Relaxed surfaces of Ca2PCl (Fd-3m)

Miller indices refer to the conventional cell with roughly a = 11.7 Å. A slab's termination, or an adsorbate's site, needn't be the most stable one. Unless it was free, the lattice is the bulk crystal's, which may come from another functional.

A (100) slab (16 Ca, 8 Cl and 8 P atoms), relaxed in r2SCAN:
32
Lattice="8.325 0 0 0 8.325 0 0 0 24.1318" pbc="T T F"
P 2.081 2.048 7.6
P 2.081 6.277 7.6
Ca 0.246 0 7.697
Ca 3.916 0 7.697
Cl 6.244 1.894 7.772
Ca 0.249 4.162 7.812
Ca 3.913 4.162 7.812
Cl 6.244 6.431 7.772
Ca 2.081 2.282 10.438
Ca 2.081 6.043 10.438
Cl 0.028 0 10.626
Cl 4.134 0 10.626
P 0.001 4.162 10.595
P 4.161 4.162 10.595
Ca 6.244 2.281 10.724
Ca 6.244 6.044 10.724
Ca 4.362 4.162 13.408
Ca 8.126 4.162 13.408
Cl 2.081 2.053 13.505
P 6.244 2.08 13.537
P 6.244 6.245 13.537
Cl 2.081 6.272 13.505
Ca 4.363 0 13.694
Ca 8.125 0 13.694
Ca 6.244 1.832 16.319
Ca 6.244 6.493 16.319
Ca 2.081 1.835 16.435
Cl 0.187 4.162 16.36
Cl 3.975 4.162 16.36
Ca 2.081 6.49 16.435
P 0.034 0 16.532
P 4.129 0 16.532
